Relaxed point defects in SrAlSiN3 (Cc)

Each is one defect in a periodic cell, named by the atoms that it adds and removes. Nearby atoms may have rearranged, and its site needn't be the most stable one. Unless it was free, the lattice is the bulk crystal's, which may come from another functional.

N in place of one Al atom (Al11N37Si12Sr12, charge -1, atomic moments summing to 0.7 μB), loosely relaxed in r2SCAN:
72
Lattice="9.8646 0 0.0343 4.9323 -8.6437 0.0172 0.0181 0 -10.3157" pbc="T T T"
N 5.023 -4.559 -10.265
N 9.932 -1.65 -10.209
N 12.495 -6.516 -9.61
N 7.639 -3.655 -9.61
N 2.669 -0.734 -9.605
N 7.179 -6.393 -9.505
N 2.266 -3.473 -9.466
N 7.165 -0.635 -9.46
Al 13.066 -6.763 -7.881
N 5 -6.914 -7.773
Si 6.693 -6.634 -7.812
Al 8.188 -3.772 -7.805
Si 11.589 -3.6 -7.787
Al 3.187 -0.89 -7.82
Si 6.683 -0.886 -7.766
Sr 9.81 -6.879 -7.677
N 5.001 -1.212 -7.708
N 9.998 -4.126 -7.648
Sr 5.089 -3.917 -7.641
Sr 9.912 -0.923 -7.611
N 7.518 -7.939 -7.057
N 12.575 -5.011 -7.148
N 7.618 -2.154 -7.059
N 12.102 -8.026 -6.858
N 7.294 -5.207 -6.944
N 2.241 -2.25 -6.868
N 3.222 -5.203 -6.028
Al 8.017 -7.78 -5.241
N 9.833 -7.579 -5.205
Si 6.879 -4.882 -5.227
N 5.276 -4.331 -5.177
Al 8.144 -2.039 -5.243
Si 11.508 -7.888 -5.126
Sr 4.695 -7.089 -5.138
Si 1.701 -1.963 -5.123
Sr 4.798 -1.831 -5.118
N 9.908 -1.533 -5.142
Sr 10.251 -4.795 -5.045
N 7.885 -3.714 -4.495
N 2.606 -0.69 -4.416
N 7.158 -6.392 -4.321
N 7.069 -0.76 -4.338
N 12.167 -6.648 -4.215
N 2.17 -3.323 -4.189
Sr 4.827 -4.019 -2.702
N 4.929 -6.872 -2.574
Sr 9.865 -6.893 -2.599
Si 6.637 -6.603 -2.638
Al 12.934 -6.622 -2.576
Al 8.148 -3.776 -2.649
Sr 9.875 -1.012 -2.614
Al 3.133 -0.871 -2.636
Si 6.646 -0.91 -2.615
Si 11.591 -3.688 -2.541
N 4.953 -1.183 -2.508
N 9.93 -4.096 -2.417
N 7.487 -7.893 -1.852
N 7.577 -2.156 -1.873
N 7.137 -5.134 -1.767
N 12.481 -4.985 -1.784
N 12.102 -8.081 -1.684
N 2.218 -2.222 -1.676
Al 8.093 -7.774 -0.082
Sr 4.956 -7.574 -0.053
Al 3.196 -4.871 -0.062
Si 6.682 -4.896 -0.06
Al 8.117 -2.016 -0.064
Si 11.583 -7.821 -0.024
N 9.908 -7.469 0.035
Sr 9.927 -4.765 0.029
Si 1.72 -1.98 -0.025
Sr 4.919 -1.857 -0.006

N in place of one Al atom (Al11N37Si12Sr12, charge -3, atomic moments summing to 0.7 μB), loosely relaxed in r2SCAN:
72
Lattice="9.8646 0 0.0343 4.9323 -8.6437 0.0172 0.0181 0 -10.3157" pbc="T T T"
N 9.937 -7.468 -10.268
Al 3.202 -4.858 -10.292
Sr 9.96 -4.791 -10.275
Sr 4.878 -1.868 -10.281
N 5.031 -4.545 -10.247
N 9.895 -1.534 -10.227
N 12.513 -6.568 -9.584
N 7.678 -3.666 -9.614
N 2.199 -3.377 -9.573
N 2.647 -0.696 -9.616
N 7.194 -6.371 -9.501
N 7.113 -0.695 -9.451
Si 11.607 -3.535 -7.855
Al 13.082 -6.725 -7.794
Si 6.738 -6.627 -7.791
Al 8.23 -3.796 -7.801
Al 3.186 -0.868 -7.827
N 5.047 -6.926 -7.748
N 10.023 -4.102 -7.683
N 4.985 -1.278 -7.703
Si 6.673 -0.964 -7.746
Sr 9.944 -6.847 -7.62
Sr 5.169 -3.943 -7.593
N 2.901 -4.742 -7.533
Sr 9.853 -0.89 -7.537
N 7.609 -7.906 -7.074
N 7.599 -2.232 -7.034
N 7.332 -5.208 -6.919
N 2.169 -2.158 -6.888
N 12.14 -8.182 -6.845
N 12.322 -5.634 -6.523
Al 8.022 -7.777 -5.249
N 9.847 -7.636 -5.192
Sr 4.554 -6.722 -5.165
Si 6.932 -4.864 -5.18
Al 8.157 -2.08 -5.225
Si 11.527 -7.955 -5.113
Sr 10.382 -4.838 -5.065
N 5.336 -4.343 -5.101
Si 1.688 -1.954 -5.131
Sr 4.753 -1.863 -5.118
N 9.899 -1.523 -5.106
N 8.016 -3.757 -4.488
N 2.601 -0.684 -4.421
N 7.176 -6.403 -4.307
N 7.046 -0.838 -4.311
N 2.205 -3.31 -4.181
N 12.146 -6.735 -4.123
Sr 4.841 -4.014 -2.655
Sr 9.835 -0.916 -2.661
Sr 9.893 -6.904 -2.621
Si 6.647 -6.596 -2.639
Al 8.199 -3.796 -2.648
Al 3.125 -0.855 -2.648
Si 6.641 -0.945 -2.594
N 4.938 -6.848 -2.549
Al 12.941 -6.633 -2.515
Si 11.601 -3.67 -2.529
N 4.943 -1.189 -2.473
N 9.965 -4.135 -2.366
N 7.574 -2.195 -1.87
N 7.501 -7.878 -1.846
N 7.141 -5.126 -1.763
N 12.5 -4.969 -1.743
N 2.166 -2.161 -1.715
N 12.124 -8.125 -1.646
Al 8.106 -7.75 -0.072
Si 6.692 -4.882 -0.054
Al 8.111 -2.016 -0.067
Si 1.669 -1.911 -0.069
Si 11.588 -7.859 0.008
Sr 4.979 -7.54 -0.002

N in place of one Al atom (Al11N37Si12Sr12, charge +3, atomic moments summing to 0.7 μB), loosely relaxed in r2SCAN:
72
Lattice="9.8646 0 0.0343 4.9323 -8.6437 0.0172 0.0181 0 -10.3157" pbc="T T T"
Sr 9.891 -4.717 -10.269
N 5.014 -4.601 -10.28
N 9.984 -1.734 -10.276
N 2.702 -0.791 -9.664
N 7.59 -3.621 -9.617
N 12.461 -6.455 -9.488
N 7.175 -6.411 -9.471
N 7.233 -0.591 -9.482
N 2.283 -3.545 -9.421
Al 3.211 -0.883 -7.868
Sr 9.812 -6.869 -7.76
Si 6.692 -6.606 -7.772
Al 8.121 -3.731 -7.824
Sr 9.907 -0.992 -7.757
Si 6.702 -0.858 -7.803
Al 13.044 -6.668 -7.738
N 9.938 -4.096 -7.672
Sr 4.965 -3.928 -7.676
Si 11.552 -3.67 -7.735
N 5.023 -1.168 -7.723
N 4.981 -6.804 -7.643
N 7.504 -7.952 -7.027
N 2.278 -2.269 -6.957
N 7.615 -2.105 -7.029
N 12.11 -8.012 -6.888
N 7.271 -5.162 -6.899
N 12.351 -5.042 -6.614
Si 11.568 -7.772 -5.262
Si 1.76 -2.044 -5.318
Al 8.099 -7.849 -5.239
Sr 4.923 -7.533 -5.156
N 12.322 -5 -5.243
Si 6.781 -4.929 -5.221
Al 8.151 -1.959 -5.236
Sr 5.043 -1.794 -5.151
N 9.923 -7.463 -5.139
Sr 9.713 -4.763 -5.15
N 5.173 -4.377 -5.095
N 9.977 -1.745 -5.127
N 12.403 -6.21 -4.577
N 2.22 -3.834 -4.549
N 2.714 -0.899 -4.483
N 7.561 -3.58 -4.444
N 7.22 -6.411 -4.339
N 7.299 -0.448 -4.305
Al 3.21 -0.912 -2.666
N 4.969 -6.901 -2.645
Si 6.672 -6.618 -2.643
Al 13.041 -6.592 -2.604
N 9.916 -4.109 -2.594
Sr 4.931 -3.965 -2.568
Al 8.093 -3.732 -2.629
N 5.041 -1.135 -2.581
Si 6.721 -0.797 -2.6
Sr 9.815 -6.875 -2.522
Si 11.573 -3.846 -2.544
Sr 9.95 -1.057 -2.549
N 7.505 -7.941 -1.896
N 7.62 -2.087 -1.887
N 12.491 -5.049 -1.803
N 2.274 -2.348 -1.809
N 12.12 -7.959 -1.708
N 7.175 -5.152 -1.746
Al 8.086 -7.798 -0.093
Si 1.774 -2.06 -0.058
Al 8.139 -2.001 -0.08
Si 11.594 -7.751 0.002
Sr 4.915 -7.533 -0.014
N 9.908 -7.462 0.026
Al 3.187 -4.892 -0.041
Si 6.678 -4.914 -0.034
Sr 5.01 -1.816 -0.007

N in place of one Si atom (Al12N37Si11Sr12, charge +1), loosely relaxed in r2SCAN:
72
Lattice="9.8646 0 0.0343 4.9323 -8.6437 0.0172 0.0181 0 -10.3157" pbc="T T T"
Sr 4.942 -7.602 -10.267
Sr 9.973 -4.699 -10.273
Sr 4.945 -1.808 -10.252
N 5.029 -4.538 -10.249
N 7.66 -3.646 -9.665
N 2.661 -0.742 -9.652
N 12.512 -6.502 -9.579
N 7.132 -6.449 -9.568
N 2.294 -3.474 -9.494
N 7.191 -0.63 -9.479
Al 8.203 -3.804 -7.874
Si 6.746 -6.609 -7.818
Al 13.086 -6.621 -7.786
Si 11.701 -3.712 -7.75
Al 3.182 -0.883 -7.842
Si 6.684 -0.866 -7.782
N 5.033 -6.922 -7.698
Sr 9.837 -6.82 -7.736
N 10.033 -4.054 -7.703
N 5.003 -1.197 -7.706
Sr 9.901 -1.092 -7.719
Sr 5.212 -4.025 -7.627
N 7.544 -7.944 -7.05
N 7.42 -5.232 -7.109
N 7.569 -2.184 -7.055
N 12.674 -4.956 -6.996
N 12.108 -8.018 -6.88
N 2.248 -2.233 -6.886
Al 8.066 -7.701 -5.291
Al 8.021 -2.011 -5.27
Si 11.585 -7.792 -5.198
Sr 4.99 -7.577 -5.179
Al 3.082 -4.936 -5.219
Sr 9.66 -4.715 -5.206
Si 1.699 -2.028 -5.217
Sr 4.827 -1.727 -5.156
N 9.89 -7.444 -5.113
N 9.85 -1.834 -5.088
N 5.261 -4.708 -4.947
N 6.522 -4.858 -4.646
N 2.504 -0.66 -4.469
N 12.517 -6.544 -4.421
N 7.308 -3.78 -4.355
N 7.094 -6.169 -4.288
N 2.306 -3.489 -4.333
N 7.11 -0.654 -4.344
Al 3.134 -0.849 -2.683
Al 13.032 -6.638 -2.604
N 9.915 -4.086 -2.585
Al 8.113 -3.794 -2.551
Si 11.604 -3.743 -2.604
N 4.952 -1.182 -2.573
Sr 9.857 -1.059 -2.556
Si 6.637 -0.865 -2.629
N 4.973 -6.942 -2.533
Sr 9.901 -6.823 -2.539
Si 6.625 -6.583 -2.539
Sr 4.928 -3.862 -2.452
N 7.588 -7.855 -1.929
N 7.551 -2.145 -1.91
N 12.498 -5.009 -1.835
N 2.217 -2.255 -1.78
N 12.093 -8.04 -1.731
N 7.125 -5.127 -1.72
Al 8.103 -7.773 -0.109
Al 3.199 -4.878 -0.05
Si 1.746 -2.016 -0.071
Al 8.111 -2.011 -0.09
Si 11.604 -7.789 -0.018
N 9.924 -7.464 0.027
Si 6.688 -4.918 -0.019
N 9.927 -1.69 0.019

N in place of one Si atom (Al12N37Si11Sr12, charge -1), loosely relaxed in r2SCAN:
72
Lattice="9.8646 0 0.0343 4.9323 -8.6437 0.0172 0.0181 0 -10.3157" pbc="T T T"
N 5.007 -4.604 -10.258
Sr 4.977 -1.8 -10.278
N 9.944 -1.669 -10.274
N 7.615 -3.64 -9.656
N 12.526 -6.544 -9.595
N 2.685 -0.816 -9.608
N 7.205 -6.446 -9.55
N 2.232 -3.531 -9.517
N 7.183 -0.638 -9.517
Al 8.185 -3.8 -7.868
N 5.076 -6.962 -7.772
Si 6.785 -6.616 -7.831
Al 13.134 -6.647 -7.814
Si 11.659 -3.763 -7.765
Al 3.199 -0.916 -7.81
Si 6.717 -0.863 -7.816
Sr 9.911 -6.859 -7.714
N 9.999 -4.15 -7.702
Sr 5.168 -3.949 -7.717
N 5.032 -1.189 -7.729
Sr 9.924 -0.987 -7.637
N 7.314 -5.196 -7.073
N 12.67 -4.992 -7.059
N 7.618 -2.153 -7.096
N 7.597 -7.944 -7.012
N 12.18 -8.042 -6.927
N 2.227 -2.281 -6.907
Al 3.079 -4.854 -5.27
Al 8.051 -1.944 -5.299
Al 8.186 -7.838 -5.199
Si 11.718 -7.784 -5.225
N 10.027 -7.512 -5.173
Sr 5.375 -6.94 -5.194
Sr 9.34 -4.819 -5.179
N 5.04 -4.2 -5.21
Si 1.69 -2.101 -5.219
N 9.86 -1.832 -5.097
Sr 4.948 -1.679 -5.149
N 12.663 -6.53 -4.506
N 2.616 -0.832 -4.471
N 6.087 -4.291 -4.382
N 7.169 -3.501 -4.387
N 2.154 -3.57 -4.345
N 7.173 -0.619 -4.321
N 7.588 -6.533 -4.076
Al 13.067 -6.649 -2.674
Sr 9.861 -0.985 -2.655
Al 3.129 -0.914 -2.653
N 5.036 -6.856 -2.603
Sr 9.817 -6.875 -2.592
Si 6.763 -6.644 -2.586
N 9.839 -4.107 -2.58
Al 8.039 -3.771 -2.578
Si 11.525 -3.793 -2.624
N 4.973 -1.17 -2.552
Si 6.665 -0.855 -2.626
Sr 4.83 -3.969 -2.374
N 7.557 -2.124 -1.878
N 7.458 -8.012 -1.769
N 12.13 -8.029 -1.754
N 12.432 -5.063 -1.848
N 2.193 -2.32 -1.779
N 7.173 -5.161 -1.694
Al 8.112 -7.841 -0.059
Si 11.615 -7.8 -0.053
Al 3.153 -4.923 -0.058
Si 1.725 -2.05 -0.066
Al 8.128 -2.011 -0.087
Sr 4.991 -7.596 -0.026
N 9.93 -7.497 0.014
Si 6.688 -4.939 -0.029
Sr 9.884 -4.758 0.007

N in place of one Si atom (Al12N37Si11Sr12, charge -3), loosely relaxed in r2SCAN:
72
Lattice="9.8646 0 0.0343 4.9323 -8.6437 0.0172 0.0181 0 -10.3157" pbc="T T T"
Sr 5.006 -1.925 -10.266
N 5.019 -4.597 -10.236
N 9.956 -1.632 -10.226
N 7.63 -3.645 -9.665
N 7.191 -6.483 -9.572
N 12.555 -6.54 -9.611
N 2.736 -0.851 -9.621
N 2.22 -3.539 -9.54
N 7.179 -0.644 -9.5
Si 6.809 -6.655 -7.853
Al 8.205 -3.796 -7.885
N 5.085 -6.926 -7.762
Al 13.129 -6.634 -7.815
Si 11.65 -3.763 -7.782
Al 3.202 -0.956 -7.812
Si 6.704 -0.883 -7.802
Sr 9.902 -6.815 -7.685
N 9.996 -4.131 -7.722
N 5.029 -1.233 -7.723
Sr 9.891 -0.937 -7.557
Sr 5.231 -4.024 -7.455
N 7.458 -5.276 -7.137
N 12.608 -5.014 -7.069
N 7.588 -2.184 -7.064
N 7.59 -7.989 -7.019
N 12.187 -8.057 -6.931
N 2.187 -2.284 -6.921
Al 3.021 -4.802 -5.252
Al 8.188 -7.888 -5.193
Si 11.729 -7.783 -5.217
N 10.029 -7.534 -5.197
Sr 5.434 -6.66 -5.177
Si 1.64 -2.117 -5.224
Al 8.007 -2.002 -5.225
Sr 9.253 -4.798 -5.148
N 9.826 -1.754 -5.112
Sr 4.999 -1.671 -5.104
N 4.693 -4.038 -5.005
N 6.088 -4.484 -4.701
N 12.632 -6.513 -4.505
N 2.632 -0.895 -4.467
N 11.778 -3.619 -4.355
N 7.073 -3.437 -4.278
N 7.192 -0.587 -4.288
N 7.667 -6.613 -4.02
Al 13.075 -6.628 -2.69
Sr 9.861 -0.946 -2.691
N 5.047 -6.879 -2.596
Sr 9.829 -6.885 -2.61
Si 6.784 -6.671 -2.567
Sr 4.993 -4.007 -2.583
Si 11.477 -3.797 -2.637
Al 7.992 -3.746 -2.593
Al 3.132 -0.939 -2.643
Si 6.674 -0.842 -2.603
N 9.794 -4.117 -2.506
N 4.979 -1.127 -2.499
N 12.44 -5.042 -1.873
N 2.143 -2.315 -1.797
N 7.585 -2.086 -1.837
N 7.438 -8.052 -1.742
N 12.143 -8.008 -1.738
N 7.188 -5.184 -1.681
Al 8.135 -7.87 -0.057
Al 3.18 -4.902 -0.093
Si 1.725 -2.049 -0.071
Al 8.152 -2.002 -0.07
Si 11.622 -7.798 -0.041
Sr 4.991 -7.595 -0.035
N 9.942 -7.47 0.033
Si 6.683 -4.947 -0.023
Sr 9.878 -4.776 -0.002

N in place of one Si atom (Al12N37Si11Sr12, charge -5), loosely relaxed in r2SCAN:
72
Lattice="9.8646 0 0.0343 4.9323 -8.6437 0.0172 0.0181 0 -10.3157" pbc="T T T"
N 9.995 -7.466 -10.257
N 5.067 -4.598 -10.267
Sr 5.102 -1.983 -10.284
Sr 9.912 -4.817 -10.24
N 10.011 -1.608 -10.236
N 7.651 -3.63 -9.66
N 7.22 -6.485 -9.574
N 12.575 -6.498 -9.624
N 2.232 -3.547 -9.555
N 2.802 -0.865 -9.644
N 7.26 -0.6 -9.459
Al 8.177 -3.757 -7.859
N 5.081 -6.953 -7.805
Si 6.799 -6.649 -7.842
Al 13.123 -6.615 -7.815
Si 11.636 -3.746 -7.789
N 5.076 -1.18 -7.754
Al 3.249 -0.963 -7.83
Si 6.749 -0.851 -7.774
Sr 9.9 -6.793 -7.652
N 9.971 -4.048 -7.727
Sr 9.942 -0.97 -7.636
Sr 5.187 -4.129 -7.335
N 7.466 -5.268 -7.142
N 12.486 -5.053 -7.081
N 7.582 -8.002 -7.047
N 2.195 -2.268 -6.966
N 7.649 -2.125 -7.031
N 12.188 -8.011 -6.882
Al 8.143 -7.903 -5.212
Si 11.664 -7.743 -5.174
N 9.964 -7.561 -5.224
Sr 5.183 -7.209 -5.162
Al 2.926 -4.816 -5.248
N 4.388 -3.64 -5.167
Si 1.69 -2.071 -5.244
Al 8.171 -1.922 -5.168
N 9.957 -1.429 -5.181
N 4.778 -5.035 -5.098
Sr 9.178 -4.841 -5.149
Sr 5.148 -1.584 -5.144
N 2.742 -0.923 -4.475
N 12.34 -6.448 -4.354
N 11.592 -3.598 -4.361
N 7.266 -0.508 -4.253
N 7.594 -3.343 -4.232
N 7.528 -6.618 -4.101
Sr 5.197 -4.092 -2.929
Al 13.094 -6.602 -2.67
Al 3.221 -0.96 -2.664
Sr 9.865 -6.867 -2.649
Si 6.794 -6.705 -2.589
Si 11.526 -3.789 -2.619
Al 8.136 -3.695 -2.554
Sr 9.915 -1.013 -2.638
Si 6.74 -0.823 -2.577
N 5.058 -6.977 -2.538
N 5.055 -1.122 -2.487
N 9.894 -4.158 -2.293
N 12.59 -4.974 -1.908
N 7.538 -8.048 -1.775
N 2.195 -2.29 -1.803
N 7.616 -2.055 -1.757
N 12.169 -7.98 -1.698
N 7.249 -5.199 -1.703
Al 8.177 -7.875 -0.066
Al 3.241 -4.866 -0.133
Si 1.777 -2.05 -0.085
Si 11.655 -7.779 -0.024
Sr 4.988 -7.567 -0.028
Si 6.719 -4.944 -0.049
Al 8.205 -1.986 -0.029

N in place of one Si atom (Al12N37Si11Sr12, charge +2, atomic moments summing to 0.7 μB), loosely relaxed in r2SCAN:
72
Lattice="9.8646 0 0.0343 4.9323 -8.6437 0.0172 0.0181 0 -10.3157" pbc="T T T"
Sr 9.981 -4.7 -10.27
N 5.028 -4.538 -10.252
Sr 4.937 -1.779 -10.278
N 7.658 -3.633 -9.663
N 12.503 -6.496 -9.577
N 2.64 -0.723 -9.635
N 7.153 -6.419 -9.518
N 2.3 -3.468 -9.478
N 7.191 -0.627 -9.475
Al 8.227 -3.714 -7.893
Si 6.663 -6.713 -7.833
Al 13.054 -6.629 -7.785
Al 3.176 -0.888 -7.834
Si 6.675 -0.863 -7.782
N 4.993 -6.964 -7.695
Sr 9.834 -6.832 -7.731
N 10.018 -4.058 -7.688
Sr 5.136 -3.968 -7.705
Si 11.692 -3.712 -7.741
N 4.995 -1.19 -7.712
Sr 9.902 -1.078 -7.711
N 7.38 -5.237 -7.259
N 7.528 -7.949 -7.022
N 12.667 -4.959 -6.996
N 7.555 -2.18 -7.042
N 12.092 -8.021 -6.879
N 2.246 -2.235 -6.879
Al 8.07 -7.722 -5.263
Al 8.029 -2.017 -5.258
Si 11.581 -7.796 -5.193
Sr 4.97 -7.607 -5.155
Al 3.106 -4.939 -5.222
Sr 9.765 -4.708 -5.161
Si 1.706 -2.029 -5.206
Sr 4.839 -1.732 -5.155
N 9.886 -7.452 -5.109
N 9.855 -1.855 -5.08
N 5.302 -4.72 -5.011
N 6.547 -4.864 -4.636
N 12.509 -6.539 -4.424
N 7.361 -3.804 -4.385
N 2.497 -0.659 -4.449
N 7.102 -6.168 -4.3
N 2.328 -3.49 -4.326
N 7.118 -0.654 -4.344
Al 3.138 -0.849 -2.668
N 4.975 -6.935 -2.552
Al 13.028 -6.634 -2.608
N 9.931 -4.081 -2.58
Si 11.619 -3.737 -2.594
N 4.957 -1.174 -2.575
Sr 9.866 -1.07 -2.554
Si 6.644 -0.864 -2.632
Sr 9.906 -6.832 -2.533
Si 6.629 -6.586 -2.539
Sr 4.926 -3.867 -2.461
Al 8.13 -3.796 -2.549
N 7.585 -7.852 -1.907
N 7.552 -2.151 -1.917
N 12.502 -5.009 -1.829
N 2.229 -2.254 -1.762
N 12.105 -8.043 -1.725
N 7.127 -5.126 -1.716
Al 8.115 -7.77 -0.097
Al 3.195 -4.877 -0.051
Si 1.743 -2.011 -0.059
Al 8.11 -1.998 -0.1
Si 11.606 -7.788 -0.018
Sr 4.901 -7.607 0.016
N 9.925 -7.467 0.034
Si 6.683 -4.894 -0.02
N 9.923 -1.692 0.03

N in place of one Si atom (Al12N37Si11Sr12, charge -2, atomic moments summing to 0.7 μB), loosely relaxed in r2SCAN:
72
Lattice="9.8646 0 0.0343 4.9323 -8.6437 0.0172 0.0181 0 -10.3157" pbc="T T T"
N 5.008 -4.593 -10.268
Sr 4.992 -1.834 -10.282
N 9.947 -1.649 -10.255
N 12.538 -6.541 -9.607
N 7.212 -6.449 -9.555
N 7.608 -3.635 -9.649
N 2.704 -0.831 -9.611
N 2.214 -3.541 -9.531
N 7.184 -0.639 -9.509
Al 8.166 -3.803 -7.857
N 5.076 -6.961 -7.789
Si 6.786 -6.626 -7.844
Al 13.132 -6.645 -7.819
Si 11.637 -3.768 -7.776
Al 3.195 -0.929 -7.809
Si 6.712 -0.87 -7.809
Sr 9.922 -6.851 -7.695
N 9.977 -4.154 -7.711
Sr 5.143 -3.957 -7.668
N 5.028 -1.194 -7.732
Sr 9.892 -0.957 -7.582
N 7.296 -5.208 -7.075
N 12.63 -5.004 -7.071
N 7.593 -2.165 -7.071
N 7.604 -7.948 -7.015
N 12.19 -8.05 -6.934
N 2.199 -2.283 -6.919
Al 3.083 -4.821 -5.274
Al 8.024 -1.988 -5.253
Al 8.205 -7.868 -5.192
Si 11.744 -7.779 -5.223
N 10.047 -7.529 -5.188
Sr 5.465 -6.71 -5.204
Sr 9.332 -4.811 -5.162
N 4.893 -4.129 -5.172
Si 1.668 -2.117 -5.221
N 9.842 -1.827 -5.099
Sr 4.992 -1.681 -5.135
N 12.673 -6.515 -4.517
N 6.095 -4.423 -4.494
N 2.632 -0.87 -4.476
N 11.917 -3.599 -4.329
N 7.143 -3.48 -4.338
N 7.196 -0.599 -4.303
N 7.682 -6.586 -4.025
Al 13.089 -6.64 -2.695
Sr 9.864 -0.956 -2.688
Al 3.132 -0.921 -2.654
N 5.058 -6.861 -2.613
Sr 9.839 -6.885 -2.6
Si 6.789 -6.658 -2.575
Al 8.018 -3.76 -2.596
Si 11.505 -3.797 -2.63
Si 6.679 -0.848 -2.619
N 9.822 -4.114 -2.541
Sr 4.891 -3.964 -2.472
N 4.981 -1.145 -2.536
N 12.448 -5.055 -1.871
N 7.567 -2.111 -1.856
N 2.181 -2.32 -1.787
N 7.444 -8.037 -1.745
N 12.152 -8.019 -1.75
N 7.181 -5.166 -1.688
Al 8.123 -7.853 -0.053
Si 11.624 -7.8 -0.053
Al 3.16 -4.915 -0.084
Si 1.722 -2.05 -0.069
Al 8.138 -2.007 -0.078
Sr 4.998 -7.599 -0.037
N 9.939 -7.493 0.018
Si 6.683 -4.934 -0.032
Sr 9.86 -4.764 0.005

N in place of one Si atom (Al12N37Si11Sr12, charge -4, atomic moments summing to 0.7 μB), loosely relaxed in r2SCAN:
72
Lattice="9.8646 0 0.0343 4.9323 -8.6437 0.0172 0.0181 0 -10.3157" pbc="T T T"
N 9.993 -7.468 -10.254
Sr 9.894 -4.803 -10.252
N 5.061 -4.587 -10.267
Sr 5.1 -1.948 -10.289
N 10.009 -1.619 -10.245
N 7.641 -3.626 -9.655
N 7.224 -6.474 -9.564
N 12.578 -6.5 -9.629
N 2.226 -3.551 -9.557
N 2.791 -0.86 -9.639
N 7.258 -0.6 -9.461
Al 8.16 -3.757 -7.856
N 5.074 -6.955 -7.791
Si 6.79 -6.64 -7.836
Al 13.119 -6.635 -7.828
Si 11.623 -3.751 -7.8
Al 3.246 -0.957 -7.826
Si 6.749 -0.856 -7.779
Sr 9.911 -6.801 -7.659
N 9.961 -4.076 -7.716
N 5.074 -1.202 -7.742
Sr 9.938 -0.98 -7.654
Sr 5.125 -4.105 -7.424
N 7.38 -5.231 -7.125
N 12.508 -5.049 -7.094
N 7.599 -7.983 -7.039
N 2.2 -2.28 -6.968
N 7.653 -2.12 -7.026
N 12.179 -8.013 -6.891
Al 2.866 -4.834 -5.29
Si 1.696 -2.06 -5.251
Al 8.168 -7.908 -5.206
Si 11.693 -7.748 -5.18
N 9.993 -7.551 -5.191
Sr 5.209 -7.256 -5.161
Sr 9.109 -4.848 -5.151
Al 8.176 -1.916 -5.165
N 9.965 -1.427 -5.176
N 4.417 -3.698 -5.096
Sr 5.179 -1.589 -5.139
N 4.823 -4.983 -5.049
N 2.773 -0.934 -4.489
N 12.461 -6.46 -4.408
N 11.641 -3.595 -4.377
N 7.55 -3.328 -4.237
N 7.283 -0.501 -4.25
N 7.507 -6.623 -4.116
Sr 5.171 -4.058 -2.8
Al 13.104 -6.614 -2.666
Al 3.225 -0.959 -2.669
Sr 9.854 -6.865 -2.628
Si 6.794 -6.705 -2.588
Si 11.533 -3.789 -2.627
Al 8.125 -3.688 -2.567
Sr 9.91 -1.027 -2.62
Si 6.741 -0.825 -2.578
N 5.062 -6.977 -2.536
N 5.057 -1.13 -2.499
N 9.893 -4.146 -2.331
N 12.586 -4.983 -1.919
N 7.551 -8.043 -1.779
N 2.205 -2.296 -1.806
N 7.611 -2.058 -1.755
N 12.159 -7.976 -1.707
N 7.246 -5.193 -1.703
Al 8.173 -7.87 -0.061
Al 3.231 -4.872 -0.136
Si 1.777 -2.052 -0.086
Si 11.654 -7.777 -0.025
Sr 4.996 -7.572 -0.022
Si 6.717 -4.94 -0.044
Al 8.199 -1.986 -0.028

Sr in place of one N atom (Al12N35Si12Sr13, charge +1), loosely relaxed in r2SCAN:
72
Lattice="9.8646 0 0.0343 4.9323 -8.6437 0.0172 0.0181 0 -10.3157" pbc="T T T"
Sr 4.999 -7.525 -10.246
N 9.925 -1.784 -10.225
N 12.272 -6.381 -9.798
N 7.406 -6.291 -9.559
N 7.544 -3.585 -9.556
N 2.573 -0.698 -9.619
N 2.34 -3.469 -9.501
N 7.181 -0.566 -9.503
Al 12.794 -6.658 -8.095
Si 6.856 -6.415 -7.9
Sr 5.041 -3.842 -7.83
Al 8.193 -3.696 -7.804
Si 11.691 -3.739 -7.785
N 4.977 -1.117 -7.753
Al 3.154 -0.836 -7.838
Si 6.665 -0.813 -7.806
Sr 9.806 -6.836 -7.726
N 10.008 -4.016 -7.744
Sr 9.895 -1.138 -7.731
N 12.576 -5.055 -7.068
N 7.57 -2.09 -7.054
N 7.46 -7.858 -7.042
N 12.047 -7.976 -6.916
N 2.304 -2.269 -6.922
N 7.466 -5.106 -6.806
Sr 4.765 -6.907 -6.407
Al 3.182 -4.849 -5.266
N 5.027 -4.56 -5.284
Si 11.628 -7.755 -5.198
Al 8.083 -7.724 -5.243
Si 6.718 -4.881 -5.197
Sr 9.854 -4.653 -5.171
Si 1.769 -2.059 -5.249
Al 8.09 -2.015 -5.25
Sr 4.941 -1.771 -5.194
N 9.927 -7.422 -5.117
N 9.934 -1.853 -5.148
N 12.621 -6.524 -4.469
N 2.589 -0.724 -4.501
N 7.538 -3.595 -4.415
Sr 5.117 -8.208 -4.285
N 7.106 -6.38 -4.288
N 2.282 -3.492 -4.346
N 7.199 -0.614 -4.349
Al 8.1 -3.741 -2.652
Al 3.161 -0.862 -2.702
Si 6.664 -0.855 -2.661
Sr 9.85 -6.815 -2.578
Al 13.037 -6.583 -2.619
Sr 4.984 -3.933 -2.609
Si 11.636 -3.722 -2.622
N 4.979 -1.18 -2.621
Si 6.682 -6.544 -2.55
N 9.936 -3.995 -2.544
N 4.989 -6.781 -2.354
Sr 9.835 -1.407 -2.279
N 7.535 -7.893 -1.909
N 12.532 -4.963 -1.906
N 12.09 -8.017 -1.8
N 7.515 -2.14 -1.839
N 7.231 -5.097 -1.734
N 2.256 -2.246 -1.745
Al 3.198 -4.837 -0.157
Al 8.096 -7.789 -0.126
Si 11.552 -7.799 -0.131
Si 6.71 -4.855 -0.06
N 9.884 -7.582 -0.04
Sr 9.902 -4.739 0.028
N 5.02 -4.588 -0.005
Si 1.752 -2.031 -0.03
Al 8.052 -2.001 -0.021
Sr 4.903 -1.759 -0.035
